Relaxed structures: I4/mmm In(001) on Pm-3m NbRh3(110)

6 cells of In(001) on 3 of NbRh3(110), with [100] along [1-11]; the film is strained by +1.1% and −4.7% in the plane and +4.1% along its normal. The learned potential PET-MAD placed the film on the substrate, for up to three pairs of terminations. DFT then relaxed up to 6 Å on each side of the interface, with the rest of the substrate held and the rest of the film rigid, and the same atoms of each slab alone.

The interface (In30Nb15Rh45), relaxed in r2SCAN+rVV10:
90
Lattice="3.8597 5.4584 0 -7.7194 5.4584 0 0 0 38.4" pbc="T T F"
Rh -5.784 4.482 6.962
Rh -1.924 4.482 6.962
Rh 1.936 4.482 6.962
Nb 0 0.073 8.19
Rh -3.859 2.753 8.201
Rh 0 2.753 8.201
Nb -3.86 5.532 8.19
Nb 0 5.532 8.19
Rh -3.86 8.212 8.201
Rh -1.931 1.392 9.51
Rh -5.789 4.101 9.522
Rh -1.929 4.101 9.522
Rh 1.931 4.101 9.522
Rh -5.79 6.851 9.51
Rh -1.931 6.851 9.51
Nb -3.861 2.731 10.84
Nb -0.001 2.731 10.84
Nb -3.861 8.189 10.84
Rh 0 0.003 10.871
Rh -3.86 5.462 10.871
Rh 0 5.462 10.871
Rh -1.93 4.09 12.229
Rh 1.929 4.09 12.229
Rh -5.789 6.815 12.236
Rh -1.93 6.815 12.236
Rh 1.93 6.815 12.236
Rh -1.93 9.548 12.229
Nb 0 0 13.581
Rh -3.86 2.729 13.581
Rh 0 2.729 13.581
Nb -3.86 5.458 13.581
Nb 0 5.458 13.581
Rh -3.86 8.188 13.581
Rh -1.932 1.372 14.943
Rh 1.927 4.104 14.946
Rh -5.789 6.83 14.944
Rh -1.933 6.83 14.945
Rh -5.79 4.103 14.952
Rh -1.934 4.102 14.952
Rh -0.001 0.021 16.302
Nb -3.863 2.737 16.324
Nb -0.002 2.737 16.321
Rh -3.861 5.474 16.312
Rh -0.004 5.478 16.302
Nb -3.861 8.194 16.32
Rh -1.931 1.393 17.652
Rh -5.797 4.13 17.72
Rh -1.934 4.128 17.715
Rh 1.927 4.128 17.699
Rh -5.783 6.85 17.652
Rh -1.932 6.85 17.656
Nb -0.002 5.443 18.949
Nb -3.866 10.904 18.94
Rh -3.87 2.782 19.013
Rh 0.01 2.774 18.989
Nb -3.863 5.425 18.964
Rh -3.868 8.239 19.003
Rh 1.904 4.335 20.436
In -1.942 1.681 20.509
Rh -5.801 4.309 20.485
Rh -1.889 4.33 20.468
In -5.748 7.107 20.534
In -1.966 7.095 20.52
In -3.886 10.842 22.019
In 0 5.404 22.149
In -3.799 4.85 22.235
In 1.726 3.113 23.129
In -2.332 8.582 23.121
In -1.326 2.999 23.204
In 0.056 7.324 24.378
In -4.191 6.609 24.514
In 2.948 5.611 24.672
In -1.276 2.439 26.714
In -3.849 4.258 26.714
In 0.654 5.168 26.714
In -6.422 6.077 26.714
In -1.919 6.987 26.714
In -4.492 8.807 26.714
In 0.974 2.888 29.127
In -1.6 4.707 29.127
In 2.903 5.617 29.127
In -4.173 6.527 29.127
In 0.33 7.437 29.127
In -2.243 9.256 29.127
In -1.278 2.436 31.552
In -3.851 4.256 31.552
In 0.652 5.165 31.552
In -6.424 6.075 31.552
In -1.921 6.985 31.552
In -4.495 8.804 31.552

The strained slab of I4/mmm In(001) alone (In30), relaxed in r2SCAN+rVV10:
30
Lattice="3.8597 5.4584 0 -7.7194 5.4584 0 0 0 23.04" pbc="T T F"
In -1.593 2.557 6.531
In -4.156 4.392 6.53
In 0.336 5.285 6.53
In -6.735 6.204 6.532
In -2.225 7.119 6.531
In -4.803 8.932 6.529
In 0.682 3.004 8.971
In -1.888 4.828 8.971
In 2.613 5.731 8.97
In -4.457 6.654 8.97
In 0.044 7.556 8.969
In -2.525 9.381 8.97
In -1.334 2.403 11.527
In -3.907 4.222 11.527
In 0.596 5.132 11.527
In -6.481 6.042 11.527
In -1.978 6.952 11.527
In -4.551 8.771 11.527
In 0.915 2.852 13.941
In -1.658 4.672 13.941
In 2.845 5.581 13.941
In -4.231 6.491 13.941
In 0.272 7.401 13.941
In -2.301 9.22 13.941
In -1.337 2.401 16.365
In -3.91 4.22 16.365
In 0.593 5.13 16.365
In -6.483 6.039 16.365
In -1.98 6.949 16.365
In -4.553 8.769 16.365

The interface (In30Nb15Rh45), relaxed in r2SCAN+rVV10:
90
Lattice="3.8597 5.4584 0 -7.7194 5.4584 0 0 0 38.4" pbc="T T F"
Rh -3.861 5.45 7.416
Rh -0.002 5.451 7.416
Rh -3.861 10.909 7.416
Nb 0 2.726 7.498
Nb -3.86 8.185 7.498
Nb 0 8.185 7.498
Rh -1.93 1.375 8.595
Rh -1.931 4.073 8.595
Rh 1.928 4.073 8.595
Rh -5.789 6.834 8.595
Rh -1.93 6.834 8.595
Rh -1.931 9.531 8.595
Nb -0.001 0 10.023
Rh -0.001 2.725 10.014
Nb -3.861 5.458 10.023
Nb -0.001 5.458 10.023
Rh -3.86 8.183 10.014
Rh -0.001 8.183 10.014
Rh -1.93 4.092 11.389
Rh 1.93 4.092 11.389
Rh -5.79 6.82 11.388
Rh -1.93 6.82 11.388
Rh 1.93 6.82 11.388
Rh -1.93 9.551 11.389
Rh 0 0 12.754
Nb -3.86 2.729 12.754
Nb 0 2.729 12.754
Rh -3.86 5.458 12.754
Rh 0 5.458 12.754
Nb -3.86 8.188 12.754
Rh -1.93 1.365 14.118
Rh -5.79 4.094 14.118
Rh -1.93 4.094 14.118
Rh 1.93 4.094 14.118
Rh -5.79 6.823 14.118
Rh -1.93 6.823 14.118
Rh -3.86 2.732 15.464
Rh 0 2.727 15.463
Nb -3.867 5.468 15.486
Nb -0.001 5.459 15.486
Rh -3.86 8.188 15.505
Nb -3.853 10.908 15.487
Rh -5.783 4.094 16.846
Rh -1.94 4.103 16.808
Rh 1.929 4.081 16.826
Rh -5.796 6.826 16.84
Rh -1.929 6.839 16.824
Rh 1.937 6.813 16.805
Nb -3.837 2.742 18.148
Nb -0.026 2.72 18.143
Rh -0.004 5.459 18.128
Rh -3.848 5.501 18.157
Rh -3.871 10.877 18.155
Nb -3.859 8.187 18.297
Rh -1.889 4.14 19.524
Rh 1.885 6.786 19.518
Rh 1.831 4.05 19.569
Rh -5.679 4.092 19.589
Rh -5.894 6.832 19.572
Rh -1.836 6.866 19.563
In -3.829 5.728 20.928
In -3.893 10.662 20.925
In -0.33 2.624 21.145
In 0.014 5.46 21.09
In -3.547 2.835 21.171
In -5.321 8.108 22.019
In -2.428 8.259 22.01
In -2.775 4.109 23.801
In -5.634 5.437 23.809
In 1.827 4.943 23.871
In -0.857 6.609 23.939
In -0.23 2.085 24.002
In -0.653 4.384 26.311
In -3.227 6.203 26.311
In 1.276 7.113 26.311
In -5.8 8.023 26.311
In -1.297 8.932 26.311
In -3.87 10.752 26.311
In -0.334 2.104 28.724
In -2.907 3.923 28.724
In 1.596 4.833 28.724
In -5.48 5.743 28.724
In -0.977 6.653 28.724
In -3.55 8.472 28.724
In -0.656 4.381 31.148
In -3.229 6.201 31.148
In 1.274 7.111 31.148
In -5.802 8.02 31.148
In -1.299 8.93 31.148
In -3.872 10.75 31.148

The interface (In30Nb15Rh45), relaxed in r2SCAN+rVV10:
90
Lattice="3.8597 5.4584 0 -7.7194 5.4584 0 0 0 38.4" pbc="T T F"
Rh -5.787 4.115 7.367
Rh -1.927 4.115 7.367
Rh 1.933 4.115 7.367
Rh -5.788 6.794 7.366
Rh -1.929 6.794 7.366
Rh 1.931 6.794 7.366
Nb 0 0.002 8.551
Nb -3.859 5.46 8.551
Nb 0 5.46 8.551
Rh -3.859 2.73 8.656
Rh 0.001 2.73 8.656
Rh -3.859 8.188 8.656
Rh -5.79 4.095 9.982
Rh -1.93 4.095 9.982
Rh 1.929 4.095 9.982
Rh -5.789 6.821 9.981
Rh -1.929 6.821 9.981
Rh 1.93 6.821 9.981
Rh 0 0 11.343
Nb -3.86 2.732 11.308
Nb 0 2.732 11.308
Rh -3.859 5.458 11.343
Rh 0.001 5.458 11.343
Nb -3.86 8.19 11.308
Rh -1.93 1.365 12.68
Rh -5.79 4.094 12.68
Rh -1.93 4.094 12.68
Rh 1.93 4.094 12.68
Rh -5.79 6.823 12.68
Rh -1.93 6.823 12.68
Nb 0 0 14.044
Rh -3.86 2.729 14.044
Rh 0 2.729 14.044
Nb -3.86 5.458 14.044
Nb 0 5.458 14.044
Rh -3.86 8.188 14.044
Rh -1.929 1.369 15.418
Rh -1.93 4.09 15.418
Rh 1.93 4.09 15.417
Rh -5.79 6.827 15.419
Rh -1.93 6.827 15.417
Rh -1.93 9.549 15.419
Rh 0 0 16.771
Nb -3.861 2.731 16.772
Nb 0.001 2.73 16.772
Rh -3.86 5.46 16.773
Rh 0 5.459 16.769
Nb -3.86 8.188 16.772
Rh -1.932 1.377 18.17
Rh -1.926 4.083 18.171
Rh 1.933 4.081 18.167
Rh -5.792 6.834 18.174
Rh -1.934 6.838 18.165
Rh -1.93 9.541 18.173
Nb -0.002 0.008 19.32
Nb -3.86 5.452 19.32
Nb 0.002 5.458 19.315
Rh -3.852 2.729 19.59
Rh -0.006 2.731 19.594
Rh -3.862 8.188 19.596
In 1.911 4.082 21.12
In -1.911 6.837 21.107
In -1.938 9.524 21.144
In -1.924 1.388 21.165
In -1.934 4.072 21.166
In -5.784 6.855 21.151
In -4.142 5.137 23.74
In -0.044 5.462 23.75
In 0.359 0.508 23.806
In -2.277 7.866 23.903
In -1.988 2.733 24.003
In -5.356 8.685 23.953
In 0.281 3.19 26.431
In -2.292 5.009 26.431
In 2.211 5.919 26.431
In -4.865 6.829 26.431
In -0.362 7.739 26.431
In -2.936 9.558 26.431
In 0.6 0.91 28.844
In -1.973 2.73 28.844
In 2.53 3.639 28.844
In -4.546 4.549 28.844
In -0.043 5.459 28.844
In -2.616 7.278 28.844
In 0.279 3.188 31.269
In -2.295 5.007 31.269
In 2.208 5.917 31.269
In -4.868 6.827 31.269
In -0.365 7.736 31.269
In -2.938 9.556 31.269
